Relaxed crystal structures

Ra2RuH6 (Fm-3m), relaxed in r2SCAN:
{"group": "Fm-3m", "cell": {"a": 8.256}, "sites": [["Ra", "8c", 0.25, 0.25, 0.25], ["Ru", "4a", 0, 0, 0], ["H", "24e", 0.2097, 0, 0]]}

Ra2CdH6 (Fm-3m), relaxed in r2SCAN:
{"group": "Fm-3m", "cell": {"a": 8.403}, "sites": [["Ra", "8c", 0.25, 0.25, 0.25], ["Cd", "4a", 0, 0, 0], ["H", "24e", 0.239, 0, 0]]}

Na2SiH6 (Fm-3m), relaxed in r2SCAN:
{"group": "Fm-3m", "cell": {"a": 7.059}, "sites": [["Na", "8c", 0.25, 0.25, 0.25], ["Si", "4a", 0, 0, 0], ["H", "24e", 0.2266, 0, 0]]}

RuPb2H6 (Fm-3m), relaxed in r2SCAN:
{"group": "Fm-3m", "cell": {"a": 7.504}, "sites": [["Pb", "8c", 0.25, 0.25, 0.25], ["Ru", "4a", 0, 0, 0], ["H", "24e", 0.2287, 0, 0]]}

Sr2ZnH6 (Fm-3m), relaxed in r2SCANh:
{"group": "Fm-3m", "cell": {"a": 7.506}, "sites": [["Sr", "8c", 0.25, 0.25, 0.25], ["Zn", "4a", 0, 0, 0], ["H", "24e", 0.2405, 0, 0]]}

Ba2BeH6 (Fm-3m), relaxed in r2SCANh:
{"group": "Fm-3m", "cell": {"a": 7.701}, "sites": [["Ba", "8c", 0.25, 0.25, 0.25], ["Be", "4a", 0, 0, 0], ["H", "24e", 0.2138, 0, 0]]}
